Relaxed surfaces of CoFe3Lu2Si4 (P4/nmm)

Miller indices refer to the conventional cell with roughly a = 3.8 Å, c = 20.3 Å. A slab's termination, or an adsorbate's site, needn't be the most stable one. Unless it was free, the lattice is the bulk crystal's, which may come from another functional.

A (001) slab (2 Co, 6 Fe, 4 Lu and 8 Si atoms, net moment 15.4 μB), relaxed in r2SCAN with the first 10 atoms held:
20
Lattice="3.7929 0 0 0 3.7929 0 0 0 34.4656" pbc="T T F"
Lu 1.896 0 12.839
Si 0 1.896 14.009
Fe 0 0 15.445
Fe 1.896 1.896 15.445
Si 1.896 0 16.881
Lu 0 1.896 18.05
Si 1.896 0 19.219
Fe 0 0 20.642
Fe 1.896 1.896 20.642
Si 0 1.896 22.075
Lu 0 1.896 7.919
Si 1.896 0 8.649
Fe 0 0 10.218
Fe 1.896 1.896 10.218
Si 0 1.896 11.669
Lu 1.896 0 23.235
Si 0 1.896 24.461
Co 0 0 25.612
Co 1.896 1.896 25.612
Si 1.896 0 26.719

A (106) slab (10 Co, 30 Fe, 20 Lu and 40 Si atoms, net moment 74.3 μB), relaxed in r2SCAN:
100
Lattice="3.7929 0 0 0 30.5712 0 0 0 26.777" pbc="T T F"
Si 0 22.959 7.748
Co 1.896 17.827 7.764
Si 1.896 0.074 7.896
Si 0 7.74 7.97
Si 1.896 15.622 8.039
Fe 0 25.25 7.951
Fe 1.896 2.364 8.105
Fe 0 10.032 8.139
Lu 1.896 20.944 8.223
Si 0 18.735 8.445
Lu 0 28.633 8.371
Lu 1.896 5.739 8.507
Lu 0 13.483 8.557
Si 1.896 26.437 8.556
Si 0 3.55 8.708
Si 1.896 11.242 8.67
Co 0 16.445 8.874
Fe 1.896 23.978 8.919
Fe 0 1.089 9.068
Fe 1.896 8.768 9.118
Fe 0 22.672 10.142
Co 1.896 14.996 10.187
Si 0 20.277 10.275
Fe 1.896 30.352 10.291
Fe 0 7.465 10.364
Si 1.896 27.959 10.411
Si 0 5.081 10.561
Si 1.896 12.773 10.587
Lu 1.896 18.04 10.635
Lu 0 25.775 10.811
Lu 1.896 2.898 10.963
Lu 0 10.586 10.986
Si 0 15.819 11.04
Si 1.896 23.595 11.226
Fe 1.896 21.241 11.321
Si 0 0.719 11.379
Si 1.896 8.395 11.43
Co 0 13.598 11.443
Fe 0 28.933 11.47
Fe 1.896 6.048 11.621
Fe 0 19.799 12.598
Co 1.896 12.209 12.746
Fe 1.896 27.515 12.739
Si 0 17.434 12.803
Fe 0 4.641 12.896
Si 1.896 25.153 12.971
Si 0 2.279 13.124
Si 1.896 10.006 13.166
Lu 1.896 15.222 13.206
Lu 0 22.949 13.311
Lu 1.896 0.076 13.466
Lu 0 7.803 13.571
Si 0 13.019 13.611
Si 1.896 20.746 13.653
Si 0 28.444 13.806
Fe 1.896 18.385 13.881
Si 1.896 5.591 13.974
Co 0 10.817 14.031
Fe 0 26.082 14.038
Fe 1.896 3.226 14.179
Fe 0 16.977 15.156
Co 1.896 9.428 15.334
Si 0 14.631 15.347
Fe 1.896 24.664 15.307
Si 1.896 22.306 15.398
Fe 0 1.785 15.456
Si 0 30.001 15.551
Si 1.896 7.207 15.737
Lu 1.896 12.439 15.791
Lu 0 20.128 15.814
Lu 1.896 27.822 15.966
Lu 0 4.985 16.142
Si 0 10.253 16.19
Si 1.896 17.945 16.216
Fe 1.896 15.561 16.413
Si 0 25.637 16.366
Si 1.896 2.749 16.502
Fe 0 23.244 16.486
Fe 1.896 0.353 16.635
Co 0 8.03 16.59
Fe 0 14.258 17.659
Fe 1.896 21.936 17.709
Co 1.896 6.581 17.903
Fe 0 29.618 17.858
Si 0 11.783 18.107
Si 1.896 19.475 18.069
Lu 1.896 9.542 18.22
Si 0 27.16 18.221
Si 1.896 4.29 18.332
Lu 0 17.287 18.27
Lu 1.896 24.963 18.406
Lu 0 2.081 18.554
Fe 1.896 12.994 18.638
Si 0 7.404 18.738
Fe 0 20.662 18.672
Si 1.896 15.285 18.807
Fe 1.896 28.347 18.826
Si 0 22.951 18.881
Si 1.896 0.067 19.029
Co 0 5.198 19.013
